Relaxed surfaces of YB6 (Pm-3m)

Miller indices refer to the conventional cell with roughly a = 4.1 Å. A slab's termination, or an adsorbate's site, needn't be the most stable one. Unless it was free, the lattice is the bulk crystal's, which may come from another functional.

A (111) slab (24 B and 4 Y atoms), relaxed in r2SCAN:
28
Lattice="5.7833 0 0 2.8916 5.0085 0 0 0 23.3223" pbc="T T F"
B 5.783 0.927 7.772
B 3.694 4.545 7.772
B 7.872 4.545 7.772
Y 2.892 1.669 8.382
B 5.783 2.344 8.538
B 4.922 3.836 8.538
B 6.645 3.836 8.538
B 4.914 2.837 9.988
B 6.652 2.837 9.988
B 5.783 4.343 9.988
Y 0 0 10.574
B 2.892 0.658 10.951
B 2.015 2.175 10.951
B 3.768 2.175 10.951
B 2.015 1.164 12.371
B 3.768 1.164 12.371
B 2.892 2.681 12.371
Y 5.783 3.339 12.749
B 0.869 0.502 13.335
B 4.914 0.502 13.335
B 2.892 4.005 13.335
B 5.783 0.995 14.784
B 3.753 4.511 14.784
B 7.813 4.511 14.784
Y 2.892 1.669 14.941
B 5.783 2.412 15.55
B 4.98 3.802 15.55
B 6.586 3.802 15.55

A (111) slab with O added as an adsorbate (72 B, 1 O and 12 Y atoms), relaxed in r2SCAN with the first 42 atoms held:
85
Lattice="8.6749 5.0085 0 0 10.0169 0 0 0 23.3223" pbc="T T F"
B 0 0.927 6.522
B 2.089 4.545 6.522
B 3.694 4.545 6.522
B 7.872 4.545 6.522
B 2.892 5.936 6.522
B 0.803 9.553 6.522
B 4.98 9.553 6.522
B 6.586 9.553 6.522
B 5.783 10.944 6.522
Y 2.892 1.669 7.132
Y 0 6.678 7.132
Y 5.783 6.678 7.132
B 0 2.344 7.288
B 0.862 3.836 7.288
B 4.922 3.836 7.288
B 6.645 3.836 7.288
B 2.892 7.353 7.288
B 2.03 8.845 7.288
B 3.753 8.845 7.288
B 7.813 8.845 7.288
B 5.783 12.361 7.288
B 0.869 2.837 8.738
B 4.914 2.837 8.738
B 0 4.343 8.738
B 5.783 4.343 8.738
B 2.023 7.846 8.738
B 3.761 7.846 8.738
B 7.806 7.846 8.738
B 2.892 9.351 8.738
B 6.652 12.854 8.738
Y 0 0 9.324
Y 2.892 5.008 9.324
Y 5.783 10.017 9.324
B 2.015 2.175 9.701
B 3.768 2.175 9.701
B 0 5.666 9.701
B 5.783 5.666 9.701
B 0.876 7.184 9.701
B 4.907 7.184 9.701
B 6.66 7.184 9.701
B 2.892 10.675 9.701
B 7.799 12.192 9.701
B 2.881 2.671 11.117
B 0.89 6.163 11.116
B 4.914 6.183 11.128
B 6.653 6.183 11.128
B 0.01 7.68 11.117
B 5.783 7.708 11.13
B 2.002 11.172 11.116
B 3.759 11.181 11.12
B 7.808 11.181 11.12
Y 0.018 3.355 11.469
Y 2.876 8.364 11.469
Y 5.781 13.31 11.566
B 0.846 0.489 12.077
B 2.902 3.989 12.076
B 2.045 5.498 12.076
B 3.782 5.492 12.089
B 7.785 5.492 12.089
B 5.784 9.057 12.088
B 4.913 10.555 12.089
B 6.653 10.555 12.089
B 8.664 14.006 12.076
B 2.041 4.493 13.53
B 3.761 4.452 13.496
B 2.922 5.971 13.543
B 8.644 5.971 13.544
B 0.851 9.501 13.53
B 5.783 11.12 13.522
B 7.805 14.469 13.496
B 4.931 9.589 13.555
B 6.636 9.59 13.555
Y 0.093 6.564 13.699
Y 2.801 11.574 13.699
Y 5.783 6.89 13.82
B 0.797 3.779 14.265
B 2.941 7.417 14.273
B 8.625 7.417 14.273
B 2.095 8.788 14.265
B 3.699 8.833 14.283
B 7.868 8.833 14.283
B 5.783 12.48 14.414
B 4.911 3.852 14.499
B 6.655 3.852 14.499
O 5.783 4.871 15.135
